Relaxed surfaces of CsYHgTe3 (Cmcm)

Miller indices refer to the conventional cell with roughly a = 4.5 Å, b = 16.8 Å, c = 11.8 Å. A slab's termination, or an adsorbate's site, needn't be the most stable one. Unless it was free, the lattice is the bulk crystal's, which may come from another functional.

A (010) slab (4 Cs, 4 Hg, 12 Te and 4 Y atoms), relaxed in r2SCAN+rVV10:
24
Lattice="4.4838 0 0 0 11.7564 0 0 0 33.0509" pbc="T T F"
Cs 0 2.939 8.538
Te 2.242 0.5 10.275
Te 2.242 5.378 10.275
Te 0 8.817 11.197
Hg 2.242 2.939 11.663
Y 0 5.935 12.392
Y 0 11.7 12.392
Hg 2.242 8.817 12.997
Te 0 2.939 13.453
Te 2.242 6.411 14.464
Te 2.242 11.223 14.464
Cs 2.242 2.939 16.534
Cs 0 8.817 16.517
Te 0 0.533 18.587
Te 0 5.345 18.587
Te 2.242 8.817 19.598
Hg 0 2.939 20.054
Y 2.242 0.057 20.659
Y 2.242 5.822 20.659
Hg 0 8.817 21.388
Te 2.242 2.939 21.854
Te 0 6.378 22.776
Te 0 11.256 22.776
Cs 2.242 8.817 24.513

A (130) slab (6 Cs, 6 Hg, 18 Te and 6 Y atoms), relaxed in r2SCAN+rVV10 with the first 12 atoms held:
36
Lattice="10.7163 0 0 0 11.7564 0 0 0 25.9047" pbc="T T F"
Hg 4.269 2.939 11.681
Cs 8.33 2.939 12.075
Te 1.436 2.939 12.277
Te 5.318 0.501 12.527
Te 5.318 5.377 12.527
Y 2.274 0 12.952
Y 2.274 5.878 12.952
Te 9.946 6.379 13.378
Te 9.946 11.255 13.378
Te 3.112 8.817 13.628
Cs 6.934 8.817 13.83
Hg 0.279 8.817 14.224
Cs 0.376 2.939 8.527
Hg 7.152 2.939 8.551
Te 7.96 0.398 8.748
Te 4.225 2.939 8.75
Te 7.96 5.48 8.748
Y 5.093 0.016 9.627
Y 5.093 5.862 9.627
Te 5.834 8.817 9.761
Te 2.048 6.36 9.892
Te 2.048 11.275 9.892
Cs 9.737 8.817 10.053
Hg 3.139 8.817 10.658
Hg 1.409 2.939 15.246
Cs 5.527 2.939 15.852
Te 2.5 0.482 16.012
Te 2.5 5.396 16.012
Te 9.43 2.939 16.144
Y 10.171 5.894 16.277
Y 10.171 11.741 16.277
Te 7.304 6.276 17.156
Te 0.322 8.817 17.155
Te 7.304 11.358 17.156
Cs 4.172 8.817 17.377
Hg 8.112 8.817 17.354

A (011) slab (6 Cs, 6 Hg, 18 Te and 6 Y atoms), relaxed in r2SCAN+rVV10:
36
Lattice="4.4838 0 0 0 20.4114 0 0 0 31.6653" pbc="T T F"
Hg 0 1.195 8.735
Te 2.242 2.737 8.991
Te 0 18.987 9.466
Te 2.242 8.358 10.205
Y 2.242 0.048 11.034
Cs 0 5.153 11.007
Cs 0 15.292 11.117
Y 0 10.308 11.27
Te 2.242 12.3 11.465
Te 0 1.509 12.672
Te 2.242 17.903 12.828
Hg 2.242 7.959 12.944
Hg 0 19.412 13.87
Te 0 9.448 14.136
Te 2.242 5.472 14.184
Te 0 15.08 15.025
Cs 2.242 12.04 15.719
Y 0 6.869 15.833
Y 2.242 17.074 15.833
Cs 2.242 1.698 15.946
Te 0 19.069 16.64
Te 0 4.29 17.529
Te 2.242 8.266 17.481
Hg 0 14.737 17.795
Hg 2.242 5.778 18.721
Te 2.242 16.246 18.838
Te 0 12.228 18.993
Te 2.242 1.438 20.2
Y 0 3.43 20.395
Cs 0 18.857 20.548
Y 2.242 13.689 20.631
Cs 0 8.584 20.658
Te 2.242 5.379 21.46
Te 0 15.162 22.199
Te 2.242 11.001 22.675
Hg 0 12.543 22.93

A (110) slab (6 Cs, 6 Hg, 18 Te and 6 Y atoms), relaxed in r2SCAN+rVV10:
36
Lattice="8.6388 0 0 0 11.7564 0 0 0 28.9788" pbc="T T F"
Hg 1.022 2.939 8.193
Te 1.229 0.308 8.359
Te 1.229 5.571 8.359
Cs 3.466 8.817 8.875
Te 6.675 2.939 9.817
Te 8.286 8.817 10.037
Y 7.72 0.077 10.442
Y 7.72 5.801 10.442
Cs 3.072 2.939 11.155
Te 4.953 6.378 11.716
Te 4.953 11.256 11.716
Hg 6.302 8.817 12.079
Hg 7.613 2.939 12.473
Te 0.397 0.573 13.076
Te 0.397 5.306 13.076
Cs 2.193 8.817 13.123
Te 5.278 2.939 14.215
Y 6.312 0 14.489
Y 6.312 5.878 14.489
Te 7.345 8.817 14.764
Cs 1.792 2.939 15.855
Te 3.588 6.451 15.903
Te 3.588 11.184 15.903
Hg 5.01 8.817 16.506
Hg 6.321 2.939 16.9
Te 7.67 0.5 17.263
Te 7.67 5.378 17.263
Cs 0.912 8.817 17.824
Y 4.904 5.955 18.537
Y 4.904 11.679 18.537
Te 4.337 2.939 18.942
Te 5.948 8.817 19.161
Cs 0.518 2.939 20.104
Te 2.755 6.186 20.62
Te 2.755 11.449 20.62
Hg 2.963 8.817 20.786
